Relaxed structures from a DFT study of interstitial H at the coincidence interface of Si-terminated CoSi2(111) with bcc Ta(110)

They can include metastable forms and reference structures, such as a clean host or a free molecule. Learned potentials proposed many of the starting structures, and made any amorphous part.

A slab (Co40HSi80Ta64), relaxed in r2SCAN with the first 46 atoms held:
185
Lattice="-7.5171 6.51 0 -11.2757 -6.51 0 0 0 32.52" pbc="T T F"
Ta -9.664 -2.753 13.342
Ta -4.026 0.502 13.342
Ta -9.884 -5.532 13.446
Ta -7.089 -3.872 13.446
Ta -4.246 -2.277 13.446
Ta -1.451 -0.617 13.446
Ta -12.078 1.443 13.362
Ta -6.44 4.698 13.362
Ta -12.563 -4.245 13.474
Ta -12.2 -1.425 13.501
Ta -6.924 -0.99 13.474
Ta -14.822 -0.315 13.495
Ta -9.559 0.113 13.534
Ta -6.562 1.83 13.501
Ta -9.183 2.94 13.495
Ta -3.922 3.368 13.534
Si -11.538 -5.493 15.456
Si -13.61 -2.161 15.462
Si -5.9 -2.238 15.456
Si -7.972 1.094 15.462
Si -15.421 1.192 15.481
Si -9.783 4.447 15.481
Si -9.727 -1.806 15.61
Si -11.273 0.977 15.641
Si -4.089 1.449 15.61
Si -5.635 4.232 15.641
Co -11.519 -3.186 15.871
Co -13.409 0.112 15.93
Co -5.881 0.069 15.871
Co -7.771 3.367 15.93
Co -7.893 -3.146 15.977
Co -2.255 0.109 15.977
Co -17.198 -0.037 16.06
Co -11.56 3.218 16.06
Co -9.548 0.086 16.647
Co -3.91 3.341 16.647
Si -13.279 -4.304 16.847
Si -7.641 -1.049 16.847
Si -9.732 -4.263 16.88
Si -4.094 -1.008 16.88
Si -13.495 2.228 16.899
Si -7.856 5.483 16.899
Si -11.634 -1.023 17.003
Si -15.302 -0.924 17.036
Si -5.996 2.232 17.003
Si -9.663 2.331 17.036
Ta -11.328 -6.34 6.5
Ta -8.504 -4.713 6.5
Ta -11.089 -3.485 6.502
Ta -5.69 -3.085 6.5
Ta -13.674 -2.27 6.51
Ta -8.273 -1.862 6.5
Ta -2.866 -1.458 6.5
Ta -16.259 -1.053 6.503
Ta -10.856 -0.642 6.509
Ta -5.451 -0.23 6.502
Ta -13.435 0.574 6.503
Ta -8.036 0.985 6.51
Ta -2.635 1.393 6.5
Ta -10.621 2.202 6.503
Ta -5.218 2.613 6.509
Ta -7.797 3.829 6.503
Ta -9.916 -5.527 8.751
Ta -12.503 -4.304 8.758
Ta -7.096 -3.9 8.752
Ta -15.085 -3.084 8.772
Ta -9.684 -2.674 8.755
Ta -4.278 -2.272 8.751
Ta -12.268 -1.459 8.771
Ta -6.865 -1.049 8.758
Ta -1.458 -0.645 8.752
Ta -14.851 -0.242 8.763
Ta -9.447 0.171 8.772
Ta -4.046 0.581 8.755
Ta -12.029 1.385 8.759
Ta -6.63 1.796 8.771
Ta -9.213 3.013 8.763
Ta -6.391 4.64 8.759
Ta -11.319 -6.34 11.081
Ta -8.505 -4.711 11.08
Ta -11.115 -3.497 11.081
Ta -5.68 -3.085 11.081
Ta -13.685 -2.274 11.136
Ta -8.262 -1.864 11.09
Ta -2.867 -1.456 11.08
Ta -16.25 -1.046 11.1
Ta -10.862 -0.647 11.105
Ta -5.476 -0.241 11.08
Ta -13.452 0.56 11.088
Ta -8.047 0.981 11.135
Ta -2.624 1.391 11.089
Ta -10.612 2.209 11.1
Ta -5.225 2.608 11.105
Ta -7.814 3.815 11.087
Si -11.634 -3.127 18.398
Si -7.908 -3.132 18.381
Si -17.287 0.115 18.43
Si -13.527 0.141 18.441
Si -5.999 0.128 18.399
Si -2.268 0.125 18.381
Si -11.652 3.369 18.428
Si -7.889 3.4 18.442
Si -9.881 0.182 18.776
Si -4.242 3.439 18.777
Co -13.566 -4.177 19.082
Co -9.792 -4.213 19.147
Co -4.155 -0.958 19.144
Co -7.93 -0.924 19.086
Co -13.561 2.314 19.163
Co -7.922 5.574 19.168
Co -11.723 -0.984 19.259
Co -15.414 -0.889 19.298
Co -6.086 2.272 19.258
Co -9.778 2.368 19.296
Si -6.05 -2.026 19.944
Si -11.686 -5.277 19.957
Si -9.789 -2.066 19.993
Si -7.922 1.212 20.046
Si -4.148 1.19 19.978
Si -15.434 1.271 19.997
Si -11.716 1.25 20.027
Si -9.796 4.529 19.995
Si -6.077 4.507 20.03
Si -13.558 -2.043 20.058
Si -13.557 -4.2 21.473
Si -9.798 -4.197 21.493
Si -7.927 -0.947 21.482
Si -4.164 -0.94 21.488
Si -13.567 2.317 21.51
Si -7.927 5.582 21.518
Si -11.693 -0.955 21.566
Si -15.436 -0.944 21.593
Si -9.81 2.321 21.59
Si -6.059 2.307 21.565
Co -6.052 -2.018 22.234
Co -11.687 -5.259 22.255
Co -13.561 -2.058 22.329
Co -9.797 -2.033 22.281
Co -15.441 1.238 22.289
Co -11.696 1.223 22.302
Co -7.935 1.208 22.314
Co -4.155 1.228 22.257
Co -9.806 4.503 22.286
Co -6.054 4.482 22.307
Si -11.67 -3.11 23.112
Si -7.921 -3.105 23.066
Si -13.568 0.132 23.081
Si -9.815 0.132 23.093
Si -6.039 0.14 23.06
Si -17.333 0.154 23.068
Si -2.284 0.157 23.066
Si -11.697 3.411 23.059
Si -7.935 3.397 23.081
Si -4.175 3.387 23.097
Si -11.688 -5.276 24.568
Si -13.567 -2.043 24.612
Si -9.81 -2.034 24.595
Si -6.041 -2.022 24.556
Si -15.431 1.229 24.59
Si -11.685 1.235 24.598
Si -7.93 1.226 24.607
Si -4.184 1.218 24.557
Si -9.809 4.492 24.593
Si -6.05 4.481 24.609
Co -6.044 0.14 25.348
Co -11.69 3.408 25.348
Co -7.911 -3.103 25.352
Co -13.566 0.13 25.369
Co -9.808 0.14 25.381
Co -17.331 0.157 25.358
Co -2.285 0.162 25.353
Co -7.937 3.4 25.367
Co -4.168 3.386 25.389
Co -11.675 -3.115 25.468
Si -13.6 -4.219 26.04
Si -9.755 -4.205 26.005
Si -15.457 -0.942 26.016
Si -11.68 -0.906 26.012
Si -7.92 -0.938 26.027
Si -4.166 -0.933 26.012
Si -13.56 2.312 26.018
Si -9.817 2.315 26.025
Si -6.058 2.306 26.025
Si -7.932 5.574 26.006
H -12.295 -3.489 26.887

A slab (Co40HSi80Ta64), relaxed in r2SCAN with the first 46 atoms held:
185
Lattice="-7.5171 6.51 0 -11.2757 -6.51 0 0 0 32.52" pbc="T T F"
Ta -9.664 -2.753 13.342
Ta -4.026 0.502 13.342
Ta -9.884 -5.532 13.446
Ta -7.089 -3.872 13.446
Ta -4.246 -2.277 13.446
Ta -1.451 -0.617 13.446
Ta -12.078 1.443 13.362
Ta -6.44 4.698 13.362
Ta -12.563 -4.245 13.474
Ta -12.2 -1.425 13.501
Ta -6.924 -0.99 13.474
Ta -14.822 -0.315 13.495
Ta -9.559 0.113 13.534
Ta -6.562 1.83 13.501
Ta -9.183 2.94 13.495
Ta -3.922 3.368 13.534
Si -11.538 -5.493 15.456
Si -13.61 -2.161 15.462
Si -5.9 -2.238 15.456
Si -7.972 1.094 15.462
Si -15.421 1.192 15.481
Si -9.783 4.447 15.481
Si -9.727 -1.806 15.61
Si -11.273 0.977 15.641
Si -4.089 1.449 15.61
Si -5.635 4.232 15.641
Co -11.519 -3.186 15.871
Co -13.409 0.112 15.93
Co -5.881 0.069 15.871
Co -7.771 3.367 15.93
Co -7.893 -3.146 15.977
Co -2.255 0.109 15.977
Co -17.198 -0.037 16.06
Co -11.56 3.218 16.06
Co -9.548 0.086 16.647
Co -3.91 3.341 16.647
Si -13.279 -4.304 16.847
Si -7.641 -1.049 16.847
Si -9.732 -4.263 16.88
Si -4.094 -1.008 16.88
Si -13.495 2.228 16.899
Si -7.856 5.483 16.899
Si -11.634 -1.023 17.003
Si -15.302 -0.924 17.036
Si -5.996 2.232 17.003
Si -9.663 2.331 17.036
Ta -11.329 -6.341 6.498
Ta -8.505 -4.713 6.498
Ta -11.089 -3.485 6.5
Ta -5.691 -3.085 6.498
Ta -13.675 -2.271 6.508
Ta -8.274 -1.862 6.498
Ta -2.867 -1.458 6.498
Ta -16.259 -1.054 6.502
Ta -10.857 -0.642 6.508
Ta -5.451 -0.229 6.5
Ta -13.436 0.574 6.5
Ta -8.037 0.985 6.509
Ta -2.636 1.392 6.498
Ta -10.622 2.202 6.501
Ta -5.219 2.613 6.508
Ta -7.798 3.829 6.501
Ta -9.916 -5.528 8.75
Ta -4.278 -2.273 8.749
Ta -12.503 -4.305 8.757
Ta -7.097 -3.901 8.751
Ta -15.085 -3.085 8.771
Ta -9.685 -2.676 8.753
Ta -12.268 -1.46 8.769
Ta -6.865 -1.05 8.756
Ta -1.458 -0.646 8.751
Ta -14.851 -0.242 8.761
Ta -9.447 0.17 8.771
Ta -4.046 0.58 8.753
Ta -12.029 1.385 8.757
Ta -6.63 1.796 8.769
Ta -9.213 3.013 8.761
Ta -6.391 4.64 8.758
Ta -11.318 -6.341 11.081
Ta -8.505 -4.711 11.079
Ta -11.114 -3.497 11.08
Ta -5.681 -3.085 11.08
Ta -13.685 -2.275 11.134
Ta -8.262 -1.865 11.089
Ta -2.867 -1.456 11.079
Ta -16.25 -1.047 11.099
Ta -10.862 -0.647 11.104
Ta -5.477 -0.242 11.079
Ta -13.451 0.559 11.087
Ta -8.047 0.98 11.134
Ta -2.624 1.39 11.089
Ta -10.612 2.208 11.1
Ta -5.224 2.608 11.104
Ta -7.814 3.814 11.087
Si -11.631 -3.126 18.398
Si -7.9 -3.133 18.377
Si -17.285 0.116 18.428
Si -13.525 0.144 18.437
Si -5.995 0.128 18.398
Si -2.268 0.122 18.379
Si -11.65 3.366 18.425
Si -7.888 3.396 18.441
Si -9.873 0.184 18.775
Si -4.238 3.44 18.774
Co -13.562 -4.18 19.084
Co -9.786 -4.213 19.149
Co -4.155 -0.961 19.147
Co -7.92 -0.926 19.091
Co -13.557 2.314 19.168
Co -7.918 5.569 19.162
Co -11.719 -0.98 19.259
Co -15.413 -0.884 19.299
Co -6.082 2.272 19.259
Co -9.777 2.366 19.302
Si -11.681 -5.282 19.94
Si -9.783 -2.063 19.976
Si -13.555 -2.044 20.038
Si -6.044 -2.029 19.954
Si -7.917 1.212 20.048
Si -4.146 1.189 19.978
Si -15.428 1.272 20.009
Si -11.713 1.251 20.037
Si -9.792 4.528 19.988
Si -6.074 4.506 20.024
Si -13.553 -4.204 21.472
Si -9.792 -4.189 21.493
Si -7.917 -0.942 21.481
Si -4.157 -0.943 21.49
Si -13.565 2.322 21.505
Si -7.919 5.575 21.506
Si -15.44 -0.931 21.589
Si -11.699 -0.944 21.564
Si -9.805 2.318 21.593
Si -6.052 2.303 21.564
Co -11.676 -5.272 22.232
Co -13.569 -2.054 22.305
Co -9.798 -2.014 22.258
Co -6.046 -2.015 22.253
Co -15.438 1.249 22.311
Co -11.698 1.23 22.324
Co -7.929 1.206 22.323
Co -4.15 1.224 22.263
Co -9.794 4.503 22.278
Co -6.048 4.482 22.302
Si -7.924 -3.091 23.036
Si -11.688 3.417 23.039
Si -11.672 -3.115 23.052
Si -13.57 0.131 23.063
Si -9.812 0.139 23.092
Si -6.029 0.145 23.069
Si -17.33 0.153 23.062
Si -2.276 0.158 23.053
Si -7.926 3.396 23.071
Si -4.172 3.385 23.082
Si -11.676 -5.28 24.552
Si -13.571 -2.055 24.592
Si -9.816 -2.017 24.566
Si -6.04 -2.023 24.589
Si -15.434 1.234 24.629
Si -11.697 1.237 24.637
Si -7.925 1.227 24.616
Si -4.155 1.228 24.572
Si -9.78 4.503 24.578
Si -6.043 4.482 24.6
Co -11.684 -3.124 25.339
Co -7.94 -3.09 25.294
Co -13.569 0.112 25.326
Co -2.267 0.159 25.34
Co -11.659 3.428 25.301
Co -17.323 0.148 25.354
Co -9.818 0.146 25.383
Co -6.035 0.144 25.36
Co -7.918 3.404 25.357
Co -4.174 3.381 25.373
Si -13.562 -4.195 26.027
Si -9.808 -4.186 25.976
Si -15.451 -0.961 25.993
Si -11.687 -0.967 25.988
Si -7.925 -0.939 25.993
Si -4.146 -0.924 25.979
Si -13.56 2.325 26.02
Si -9.798 2.326 25.987
Si -6.049 2.313 26.018
Si -7.927 5.571 26.01
H -13.542 2.304 27.514
